Relaxed structures: P63mc CdBr2(0001) [4H polytype] on P21/m PbTi3O7(001)

2 cells of CdBr2(0001) on 1 of PbTi3O7(001), with [11-20] along [010]; the film is strained by −4.6% and −4.7% in the plane and +4.8% along its normal. The learned potential PET-MAD placed the film on the substrate, for up to three pairs of terminations. DFT then relaxed up to 6 Å on each side of the interface, with the rest of the substrate held and the rest of the film rigid, and the same atoms of each slab alone.

The interface (16 Br, 8 Cd, 28 O, 4 Pb and 12 Ti atoms), relaxed in r2SCAN+rVV10:
68
Lattice="3.8079 0 0 0 6.5848 0 0 0 60.48" pbc="T T F"
O 2.854 1.172 7.491
Pb 0.947 2.668 7.744
O 2.854 4.562 8.65
Ti 2.851 6.394 8.697
O 0.948 6.572 8.988
O 0.948 2.515 10.055
O 2.852 0.556 10.514
Ti 0.949 0.778 10.78
Pb 2.853 3.824 10.901
O 0.948 5.472 11.503
O 0.949 1.133 12.675
Ti 0.952 5.727 13.296
O 0.952 3.81 13.584
O 2.856 5.806 13.7
Ti 0.952 2.176 14.265
O 2.856 1.917 14.726
O 0.952 0.093 15.174
Ti 2.856 6.419 15.636
O 0.952 2.789 16.2
O 2.856 4.785 16.316
Ti 2.856 2.868 16.604
O 2.856 0.895 17.228
O 2.856 3.151 18.402
Pb 0.952 4.875 18.653
Ti 2.856 1.275 19.184
O 0.952 1.482 19.471
O 2.856 6.071 19.672
O 0.952 4.048 20.841
O 2.856 2.053 21.042
Ti 0.952 2.26 21.329
Pb 2.856 5.244 21.86
O 0.952 0.384 22.111
O 0.954 2.611 23.283
Ti 0.954 0.654 23.928
O 0.954 5.31 24.118
O 2.858 0.685 24.375
Ti 0.954 3.704 24.81
O 2.858 3.562 25.24
O 0.954 1.556 25.798
Ti 2.859 1.21 26.361
O 0.955 4.306 26.729
Ti 2.857 4.248 27.025
O 2.859 6.23 27.146
O 2.859 2.55 27.677
Br 0.965 1.307 30.02
Br 2.87 4.67 30.038
Cd 2.869 2.416 31.611
Cd 0.967 5.785 31.728
Br 0.966 3.542 33.276
Br 2.871 0.272 33.375
Br 0.98 1.367 36.538
Br 2.884 4.659 36.538
Cd 2.883 0.271 38.198
Cd 0.979 3.563 38.198
Br 2.883 2.466 39.862
Br 0.979 5.758 39.862
Br 0.966 1.356 43.145
Br 2.87 4.648 43.145
Cd 2.872 2.451 44.807
Cd 0.968 5.743 44.807
Br 2.871 0.257 46.469
Br 0.967 3.549 46.469
Br 0.972 1.354 49.694
Br 2.876 4.646 49.694
Cd 2.874 0.258 51.343
Cd 0.97 3.55 51.343
Br 2.874 2.453 52.997
Br 0.97 5.745 52.997

The strained slab of P63mc CdBr2(0001) [4H polytype] alone (16 Br and 8 Cd atoms), relaxed in r2SCAN+rVV10:
24
Lattice="3.8079 0 0 0 6.5848 0 0 0 36" pbc="T T F"
Br 0.986 1.367 6.505
Br 2.89 4.659 6.505
Cd 2.889 2.466 8.164
Cd 0.986 5.758 8.161
Br 2.891 0.268 9.814
Br 0.986 3.562 9.814
Br 0.987 1.371 13.036
Br 2.891 4.663 13.036
Cd 2.89 0.275 14.695
Cd 0.986 3.567 14.695
Br 2.891 2.47 16.36
Br 0.987 5.762 16.36
Br 0.973 1.36 19.643
Br 2.877 4.652 19.643
Cd 2.879 2.455 21.305
Cd 0.975 5.747 21.305
Br 2.878 0.261 22.967
Br 0.974 3.553 22.967
Br 0.979 1.358 26.192
Br 2.883 4.65 26.192
Cd 2.881 0.262 27.841
Cd 0.978 3.554 27.841
Br 2.882 2.457 29.495
Br 0.978 5.749 29.495

The interface (16 Br, 8 Cd, 28 O, 4 Pb and 12 Ti atoms), relaxed in r2SCAN+rVV10:
68
Lattice="3.8079 0 0 0 6.5848 0 0 0 60.48" pbc="T T F"
O 0.955 0.889 7.283
O 0.955 3.872 7.762
Ti 0.956 5.826 8.01
O 2.858 5.766 8.303
Ti 0.956 2.302 8.561
O 2.858 1.983 9.142
O 0.954 6.561 9.769
Ti 2.859 6.417 10.179
O 0.954 2.863 10.56
O 2.86 4.82 10.892
Ti 2.854 2.895 11.026
O 2.855 0.94 11.689
O 2.856 3.151 12.849
Pb 0.952 4.875 13.1
Ti 2.856 1.275 13.631
O 0.952 1.482 13.918
O 2.856 6.071 14.119
O 0.952 4.048 15.288
O 2.856 2.053 15.489
Ti 0.952 2.26 15.776
Pb 2.856 5.244 16.307
O 0.952 0.384 16.558
O 0.952 2.64 17.732
Ti 0.952 0.667 18.356
O 0.952 5.335 18.644
O 2.856 0.746 18.76
Ti 0.952 3.701 19.325
O 2.856 3.442 19.786
O 0.952 1.618 20.234
Ti 2.856 1.359 20.696
O 0.952 4.314 21.26
O 2.856 6.31 21.376
Ti 2.856 4.393 21.664
O 2.856 2.403 22.289
O 2.855 4.646 23.465
Pb 0.951 6.274 24.054
Ti 2.855 2.758 24.184
O 0.951 2.976 24.461
O 2.855 1.015 24.889
O 2.855 3.546 25.983
Ti 0.951 3.705 26.274
O 0.951 5.556 26.324
Pb 2.854 0.792 27.195
O 0.95 2.321 27.455
Br 2.85 2.994 30.221
Br 0.946 6.246 30.218
Cd 0.945 1.895 31.843
Cd 2.85 5.158 31.905
Br 2.849 0.793 33.506
Br 0.945 4.071 33.552
Br 2.848 2.975 36.741
Br 0.944 6.267 36.741
Cd 2.847 0.778 38.401
Cd 0.943 4.071 38.401
Br 0.944 1.876 40.066
Br 2.848 5.168 40.066
Br 2.834 2.986 43.348
Br 0.93 6.278 43.348
Cd 0.932 1.891 45.011
Cd 2.836 5.183 45.011
Br 2.835 0.792 46.672
Br 0.931 4.085 46.672
Br 2.84 2.988 49.898
Br 0.936 6.28 49.898
Cd 2.838 0.791 51.546
Cd 0.934 4.084 51.546
Br 0.935 1.889 53.201
Br 2.839 5.181 53.201
